Relaxed structures: P-421m BaSe3(100) on P-6m2 InSe(0001)

1 cell of BaSe3(100) on 2 of InSe(0001), with [001] along [11-20]; the film is strained by −4.6% and −4.8% in the plane and +4.9% along its normal. The learned potential PET-MAD placed the film on the substrate, for up to three pairs of terminations. DFT then relaxed up to 6 Å on each side of the interface, with the rest of the substrate held and the rest of the film rigid, and the same atoms of each slab alone.

The interface (7 Ba, 16 In and 37 Se atoms), relaxed in r2SCAN+rVV10:
60
Lattice="4.026 0 0 0 6.9732 0 0 0 76.8" pbc="T T F"
Se 0.005 0.007 8.84
Se 2.018 3.493 8.84
In 0.005 2.331 10.112
In 2.018 5.817 10.112
In 0 2.324 12.902
In 2.013 5.811 12.902
Se 0 0 14.169
Se 2.013 3.487 14.169
Se 2.013 1.162 17.291
Se 0 4.649 17.291
In 0 0 18.559
In 2.013 3.487 18.559
In 0 0 21.346
In 2.013 3.487 21.346
Se 2.013 1.162 22.615
Se 0 4.649 22.615
Se 0 0 25.736
Se 2.013 3.487 25.736
In 0 2.324 27.004
In 2.013 5.811 27.004
In 0 2.324 29.792
In 2.013 5.811 29.792
Se 0 0 31.06
Se 2.013 3.487 31.06
Se 2.013 1.162 34.181
Se 0 4.649 34.181
In 2.013 3.487 35.422
In 0.001 0.003 35.47
In 2.036 3.436 38.179
In 0.011 6.972 38.287
Se 0.024 4.581 39.444
Se 2.024 1.182 39.544
Se 2.453 5.691 41.997
Se 1.028 0.01 43.392
Ba 0.467 3.609 43.576
Se 2.401 1.362 44.856
Se 2.488 4.898 45.811
Ba 0.41 0.118 47.237
Se 3.842 3.59 47.281
Se 2.482 2.275 48.722
Se 2.417 5.765 49.627
Se 1.083 0.126 51.097
Ba 0.45 3.611 51.089
Se 2.419 1.466 52.554
Se 2.48 4.95 53.462
Ba 0.425 0.13 54.925
Se 3.816 3.614 54.925
Se 2.482 2.275 56.388
Se 2.417 5.765 57.292
Se 1.083 0.126 58.763
Ba 0.45 3.611 58.754
Se 2.419 1.466 60.22
Se 2.48 4.95 61.128
Ba 0.424 0.115 62.612
Se 3.825 3.626 62.566
Se 2.494 2.286 64.025
Se 2.414 5.916 65.079
Ba 0.469 3.595 66.237
Se 1.069 0.288 66.606
Se 2.464 1.621 67.965

The strained slab of P-421m BaSe3(100) alone (7 Ba and 21 Se atoms), relaxed in r2SCAN+rVV10:
28
Lattice="4.026 0 0 0 6.9732 0 0 0 40.32" pbc="T T F"
Se 2.465 5.594 7.137
Se 1.062 6.897 8.523
Ba 0.484 3.603 8.851
Se 2.426 1.281 10.021
Se 2.499 4.881 11.07
Ba 0.422 0.109 12.459
Se 3.855 3.57 12.53
Se 2.494 2.249 13.962
Se 2.428 5.739 14.867
Se 1.095 0.1 16.337
Ba 0.462 3.585 16.329
Se 2.431 1.44 17.794
Se 2.491 4.924 18.702
Ba 0.437 0.105 20.165
Se 3.827 3.588 20.165
Se 2.494 2.249 21.628
Se 2.428 5.739 22.533
Se 1.095 0.1 24.003
Ba 0.462 3.585 23.994
Se 2.431 1.44 25.46
Se 2.491 4.924 26.368
Se 3.836 3.6 27.806
Ba 0.436 0.089 27.852
Se 2.505 2.26 29.265
Se 2.426 5.89 30.319
Ba 0.48 3.569 31.477
Se 1.081 0.262 31.846
Se 2.475 1.595 33.206
